Relaxed structures: Fm-3m HoTe(100) on Pnma Mg2SiO4(100)

6 cells of HoTe(100) on 4 of Mg2SiO4(100), with [001] along [010]; the film is strained by +3.8% and −2.4% in the plane and +0.2% along its normal. The learned potential PET-MAD placed the film on the substrate, for up to three pairs of terminations. DFT then relaxed up to 6 Å on each side of the interface, with the rest of the substrate held and the rest of the film rigid, and the same atoms of each slab alone.

The interface (24 Ho, 64 Mg, 128 O, 32 Si and 24 Te atoms), relaxed in r2SCAN+rVV10:
272
Lattice="0 5.9408 0 -18.9575 0 0 0 0 44.8" pbc="T T F"
Mg -16.78 4.458 6.697
Mg -12.041 4.458 6.697
Mg -7.301 4.458 6.697
Mg -2.562 4.458 6.697
O -17.634 0.153 6.911
O -12.895 0.153 6.911
O -8.155 0.153 6.911
O -3.416 0.153 6.911
O -17.632 2.82 6.913
O -12.893 2.82 6.913
O -8.153 2.82 6.913
O -3.414 2.82 6.913
Si -16.982 1.486 7.585
Si -12.243 1.486 7.585
Si -7.503 1.486 7.585
Si -2.764 1.486 7.585
O -15.394 1.486 7.743
O -10.654 1.486 7.743
O -5.915 1.486 7.743
O -1.175 1.486 7.743
O -15.49 4.456 8.089
O -10.751 4.456 8.089
O -6.012 4.456 8.089
O -1.272 4.456 8.089
Mg -14.254 0.046 8.573
Mg -9.515 0.046 8.573
Mg -4.775 0.046 8.573
Mg -0.036 0.046 8.573
Mg -14.253 2.926 8.573
Mg -9.514 2.926 8.573
Mg -4.774 2.926 8.573
Mg -0.035 2.926 8.573
O -17.689 1.485 9.104
O -12.95 1.485 9.104
O -8.211 1.485 9.104
O -3.471 1.485 9.104
O -17.842 4.456 9.488
O -13.103 4.456 9.488
O -8.364 4.456 9.488
O -3.624 4.456 9.488
Si -16.234 4.456 9.594
Si -11.495 4.456 9.594
Si -6.756 4.456 9.594
Si -2.016 4.456 9.594
O -15.528 3.16 10.278
O -10.788 3.16 10.278
O -6.049 3.16 10.278
O -1.31 3.16 10.278
O -15.526 5.751 10.281
O -10.787 5.751 10.281
O -6.048 5.751 10.281
O -1.308 5.751 10.281
Mg -16.568 1.485 10.823
Mg -11.829 1.485 10.823
Mg -7.089 1.485 10.823
Mg -2.35 1.485 10.823
Mg -18.908 4.456 11.393
Mg -14.169 4.456 11.393
Mg -9.43 4.456 11.393
Mg -4.69 4.456 11.393
O -17.895 0.187 12
O -13.155 0.187 12
O -8.416 0.187 12
O -3.677 0.187 12
O -17.895 2.784 12
O -13.155 2.784 12
O -8.416 2.784 12
O -3.677 2.784 12
Si -18.61 1.485 12.703
O -15.486 1.485 12.727
Si -13.871 1.485 12.703
O -10.747 1.485 12.727
Si -9.132 1.485 12.703
O -6.008 1.485 12.727
Si -4.392 1.485 12.703
O -1.268 1.485 12.727
O -15.271 4.456 13.105
O -10.532 4.456 13.105
O -5.793 4.456 13.105
O -1.053 4.456 13.105
Mg -16.588 0 13.654
Mg -11.848 0 13.654
Mg -7.109 0 13.654
Mg -2.37 0 13.654
Mg -16.588 2.97 13.654
Mg -11.848 2.97 13.654
Mg -7.109 2.97 13.654
Mg -2.37 2.97 13.654
O -17.904 1.485 14.203
O -13.165 1.485 14.203
O -8.425 1.485 14.203
O -3.686 1.485 14.203
O -17.689 4.456 14.58
Si -14.565 4.456 14.605
O -12.95 4.456 14.58
Si -9.826 4.456 14.605
O -8.21 4.456 14.58
Si -5.087 4.456 14.605
O -3.471 4.456 14.58
Si -0.347 4.456 14.605
O -15.281 3.157 15.308
O -10.541 3.157 15.308
O -5.802 3.157 15.308
O -1.063 3.157 15.308
O -15.281 5.754 15.308
O -10.541 5.754 15.308
O -5.802 5.754 15.308
O -1.063 5.754 15.308
Mg -14.259 1.485 15.916
Mg -9.52 1.485 15.916
Mg -4.78 1.485 15.916
Mg -0.041 1.485 15.916
Mg -16.629 4.456 16.45
Mg -11.889 4.456 16.45
Mg -7.15 4.456 16.45
Mg -2.41 4.456 16.45
O -17.65 0.187 17.058
O -12.911 0.187 17.058
O -8.172 0.187 17.058
O -3.432 0.187 17.058
O -17.65 2.784 17.058
O -12.911 2.784 17.058
O -8.172 2.784 17.058
O -3.432 2.784 17.058
Si -16.935 1.485 17.76
O -15.32 1.485 17.785
Si -12.196 1.485 17.76
O -10.58 1.485 17.785
Si -7.456 1.485 17.76
O -5.841 1.485 17.785
Si -2.717 1.485 17.76
O -1.101 1.485 17.785
O -15.534 4.456 18.163
O -10.795 4.456 18.163
O -6.056 4.456 18.163
O -1.316 4.456 18.163
Mg -14.218 0 18.712
Mg -9.479 0 18.712
Mg -4.739 0 18.712
Mg 0 0 18.712
Mg -14.218 2.97 18.712
Mg -9.479 2.97 18.712
Mg -4.739 2.97 18.712
Mg 0 2.97 18.712
O -17.641 1.485 19.261
O -12.902 1.485 19.261
O -8.162 1.485 19.261
O -3.423 1.485 19.261
O -17.856 4.456 19.638
O -13.117 4.456 19.638
O -8.377 4.456 19.638
O -3.638 4.456 19.638
Si -16.241 4.456 19.663
Si -11.501 4.456 19.663
Si -6.762 4.456 19.663
Si -2.022 4.456 19.663
O -15.525 3.157 20.366
O -10.786 3.157 20.366
O -6.046 3.157 20.366
O -1.307 3.157 20.366
O -15.525 5.754 20.366
O -10.786 5.754 20.366
O -6.046 5.754 20.366
O -1.307 5.754 20.366
Mg -16.546 1.48 20.979
Mg -11.803 1.466 20.96
Mg -7.063 1.491 20.968
Mg -2.323 1.504 20.962
Mg -14.209 4.418 21.533
Mg -4.718 4.496 21.517
Mg -9.446 4.436 21.56
Mg -18.926 4.483 21.567
O -13.142 0.118 22.114
O -17.891 0.207 22.094
O -8.436 0.178 22.118
O -3.69 0.261 22.054
O -13.18 2.712 22.059
O -17.907 2.803 22.144
O -8.42 2.771 22.07
O -3.655 2.851 22.102
Si -13.868 1.413 22.785
Si -18.603 1.486 22.812
Si -9.129 1.493 22.789
O -5.996 1.528 22.831
Si -4.388 1.559 22.773
O -15.475 1.452 22.869
O -10.742 1.455 22.862
O -1.258 1.514 22.874
O -5.818 4.504 23.212
O -15.294 4.431 23.271
O -10.526 4.257 23.416
O -1.051 4.644 23.407
Mg -2.467 0.009 23.683
Mg -11.943 2.963 23.671
Mg -16.605 2.993 23.819
Mg -7.107 3.043 23.775
Mg -2.37 3.058 23.831
Mg -11.84 5.848 23.835
Mg -16.583 5.888 23.823
Mg -7.121 5.94 23.776
O -17.86 1.441 24.309
O -13.109 1.454 24.276
O -8.38 1.544 24.278
O -3.642 1.52 24.27
O -12.976 4.358 24.637
O -8.209 4.495 24.644
O -3.509 4.543 24.615
O -17.703 4.448 24.684
Si -5.111 4.503 24.729
Si -14.575 4.423 24.784
Si -9.781 4.458 24.9
Si -0.326 4.454 24.898
O -10.473 5.857 25.343
O -5.699 3.131 25.353
O -0.998 3.052 25.351
O -15.126 5.796 25.443
O -5.821 5.818 25.392
O -15.301 3.114 25.457
Mg -9.454 1.438 25.844
Mg -14.312 1.533 25.782
Mg -4.881 1.479 25.759
Mg -18.947 1.523 25.874
O -10.181 3.262 26.004
O -0.803 5.66 25.969
Te -7.165 2.824 28.114
Te -16.871 0.009 28.164
Te -4.019 0.084 28.159
Te -13.266 2.883 28.199
Ho -1.061 5.608 28.243
Ho -10.175 3.264 28.314
Te -10.318 0.242 28.409
Te -0.849 2.693 28.442
Ho -16.292 2.985 28.728
Ho -13.867 5.829 28.844
Ho -7.047 5.775 28.761
Ho -4.135 3.072 28.873
Ho -13.841 2.953 31.204
Ho -7.161 3.054 31.168
Ho -4.1 5.794 31.199
Ho -16.363 5.907 31.197
Ho -10.098 0.025 31.373
Ho -1.161 2.925 31.395
Te -0.865 5.885 31.529
Te -10.385 3 31.555
Te -16.909 2.936 31.71
Te -7.12 0.073 31.773
Te -4.153 2.832 31.839
Te -13.292 5.928 31.775
Te -13.52 2.943 34.409
Te -7.201 2.943 34.409
Te -0.881 2.943 34.409
Te -16.679 5.913 34.409
Te -10.36 5.913 34.409
Te -4.041 5.913 34.409
Ho -16.68 2.941 34.931
Ho -10.361 2.941 34.931
Ho -4.042 2.941 34.931
Ho -13.52 5.911 34.931
Ho -7.201 5.911 34.931
Ho -0.882 5.911 34.931
Ho -13.524 2.947 37.355
Ho -7.204 2.947 37.355
Ho -0.885 2.947 37.355
Ho -16.683 5.918 37.355
Ho -10.364 5.918 37.355
Ho -4.045 5.918 37.355
Te -16.681 2.947 38.038
Te -10.362 2.947 38.038
Te -4.043 2.947 38.038
Te -13.522 5.917 38.038
Te -7.203 5.917 38.038
Te -0.883 5.917 38.038

The strained slab of Fm-3m HoTe(100) alone (24 Ho and 24 Te atoms), relaxed in r2SCAN+rVV10:
48
Lattice="0 5.9408 0 -18.9575 0 0 0 0 23.04" pbc="T T F"
Te -13.38 2.965 6.601
Te -7.063 2.965 6.604
Te -0.741 2.965 6.603
Te -16.887 5.935 6.603
Te -10.57 5.935 6.602
Te -4.25 5.936 6.604
Ho -16.439 2.965 7.311
Ho -10.123 2.965 7.311
Ho -3.8 2.965 7.311
Ho -13.826 5.935 7.31
Ho -7.512 5.936 7.31
Ho -1.19 5.936 7.31
Ho -13.857 2.965 9.657
Ho -7.543 2.965 9.658
Ho -1.22 2.965 9.658
Ho -16.407 5.935 9.658
Ho -10.092 5.935 9.657
Ho -3.769 5.936 9.658
Te -16.934 2.965 10.248
Te -10.617 2.965 10.249
Te -4.297 2.965 10.248
Te -13.333 5.935 10.248
Te -7.015 5.935 10.247
Te -0.693 5.935 10.247
Te -13.55 2.964 12.89
Te -7.231 2.964 12.89
Te -0.912 2.964 12.89
Te -16.71 5.935 12.89
Te -10.39 5.935 12.89
Te -4.071 5.935 12.89
Ho -16.71 2.962 13.413
Ho -10.391 2.962 13.413
Ho -4.072 2.962 13.413
Ho -13.551 5.933 13.413
Ho -7.231 5.933 13.413
Ho -0.912 5.933 13.413
Ho -13.554 2.969 15.837
Ho -7.235 2.969 15.837
Ho -0.916 2.969 15.837
Ho -16.714 5.939 15.837
Ho -10.394 5.939 15.837
Ho -4.075 5.939 15.837
Te -16.712 2.969 16.519
Te -10.393 2.969 16.519
Te -4.073 2.969 16.519
Te -13.552 5.939 16.519
Te -7.233 5.939 16.519
Te -0.914 5.939 16.519
